Relaxed point defects in Hf5BN4 (I4/m)

Each is one defect in a periodic cell, named by the atoms that it adds and removes. Nearby atoms may have rearranged, and its site needn't be the most stable one. Unless it was free, the lattice is the bulk crystal's, which may come from another functional.

Ge in place of one N atom (B8GeHf40N31), relaxed in PBEsol:
80
Lattice="-7.2166 7.2166 0 7.2166 0 9.0795 14.4332 14.4332 18.1591" pbc="T T T"
N -1.464 4.332 2.298
Hf -5.035 7.923 2.286
B 3.603 3.605 4.536
N -2.175 6.486 4.54
Hf -0.01 7.233 4.548
Hf -2.894 8.652 4.538
Hf 1.438 2.877 4.557
N 0.732 5.044 4.608
N 4.341 1.435 6.804
Hf 3.598 3.604 6.801
Hf 0.715 5.04 6.818
N 2.879 5.778 6.811
B 0.007 7.218 6.81
Hf 2.182 7.923 6.793
Hf -0.714 9.393 6.811
N -1.464 11.549 6.782
N 6.469 2.148 9.08
Hf 5.662 4.272 9.08
Hf 2.883 5.774 9.08
N 5.013 6.5 9.08
N 2.203 7.901 9.08
Hf 4.32 8.652 9.08
Hf 1.459 9.941 9.08
Ge 0.749 12.279 9.08
Hf 5.043 6.498 11.345
Hf 3.602 10.831 11.35
N 5.781 11.563 11.349
Hf 2.179 15.147 11.35
N 8.663 2.841 11.38
B 7.214 7.226 11.367
N 4.339 8.65 11.353
Hf 6.492 9.404 11.364
N 2.905 13.012 11.378
Hf 7.925 5.028 11.523
Hf 10.122 5.786 13.629
N 9.392 7.947 13.619
N 6.48 9.391 13.619
Hf 8.655 10.093 13.602
B 10.82 10.822 13.623
Hf 5.77 11.534 13.607
N 7.949 12.261 13.551
N 5.042 13.703 13.619
Hf 4.323 15.869 13.621
Hf 7.925 12.244 15.715
Hf 12.259 6.498 15.894
N 11.556 8.65 15.886
N 8.663 10.058 15.858
Hf 10.819 10.831 15.889
N 10.122 13.012 15.861
B 7.214 14.443 15.871
Hf 9.395 15.147 15.889
Hf 6.492 16.62 15.875
N 5.781 18.779 15.89
Hf 14.388 7.379 18.159
N 13.678 9.437 18.159
B 10.829 10.824 18.159
Hf 13.008 11.542 18.159
Hf 10.277 13.074 18.159
N 12.323 13.72 18.159
Hf 14.432 14.417 18.159
N 9.394 15.202 18.159
Hf 11.547 15.872 18.159
Hf 8.637 17.33 18.159
B 10.784 18.027 18.159
N 7.947 19.475 18.159
N 15.863 10.093 20.426
Hf 15.149 12.257 20.42
Hf 12.272 13.725 20.445
B 14.441 14.434 20.429
N 11.557 15.869 20.435
Hf 13.719 16.61 20.428
Hf 10.815 18.037 20.437
N 10.095 20.211 20.428
Hf 17.338 13.002 22.689
Hf 14.423 14.45 22.691
N 16.608 15.164 22.7
N 13.697 16.608 22.699
Hf 12.987 18.75 22.711
Hf 19.489 13.725 24.952
N 15.863 17.309 24.972
